Relaxed structures: F-43m GaAs(110) on Cmm2 V2MoO8(010)

2 cells of GaAs(110) on 3 of V2MoO8(010), with [1-10] along [001]; the film is strained by +0.1% and −3.0% in the plane and +1.2% along its normal. The learned potential PET-MAD placed the film on the substrate, for up to three pairs of terminations. DFT then relaxed up to 6 Å on each side of the interface, with the rest of the substrate held and the rest of the film rigid, and the same atoms of each slab alone.

The strained slab of F-43m GaAs(110) alone (24 As and 24 Ga atoms), relaxed in r2SCAN+rVV10:
48
Lattice="0 3.9991 0 -10.9626 0 0 0 0 35.84" pbc="T T F"
As -8.883 3.131 6.534
As -3.401 3.131 6.534
Ga -7.711 1.132 7.216
Ga -2.229 1.132 7.216
Ga -10.02 3.132 8.726
Ga -4.539 3.132 8.726
As -5.935 1.133 8.844
As -0.454 1.133 8.844
As -8.704 3.135 10.817
As -3.223 3.135 10.817
Ga -7.315 1.135 10.866
Ga -1.834 1.135 10.866
As -5.937 1.138 12.865
As -0.456 1.138 12.865
Ga -10.04 3.137 12.865
Ga -4.559 3.137 12.865
Ga -7.299 1.137 14.887
Ga -1.818 1.137 14.887
As -8.678 3.138 14.887
As -3.196 3.138 14.887
As -5.937 1.138 16.909
As -0.456 1.138 16.909
Ga -10.04 3.137 16.909
Ga -4.559 3.137 16.909
Ga -7.299 1.137 18.931
Ga -1.818 1.137 18.931
As -8.678 3.138 18.931
As -3.196 3.138 18.931
As -5.937 1.138 20.953
As -0.456 1.138 20.953
Ga -10.04 3.137 20.953
Ga -4.559 3.137 20.953
Ga -7.299 1.137 22.975
Ga -1.818 1.137 22.975
As -8.678 3.138 22.975
As -3.196 3.138 22.975
As -5.962 1.137 25.014
As -0.48 1.137 25.014
Ga -10.055 3.137 24.975
Ga -4.574 3.137 24.975
As -8.676 3.134 26.994
As -3.195 3.134 26.994
Ga -7.285 1.135 27.106
Ga -1.803 1.135 27.106
Ga -10.452 3.132 28.624
Ga -4.971 3.132 28.624
As -6.147 1.132 29.298
As -0.666 1.132 29.298
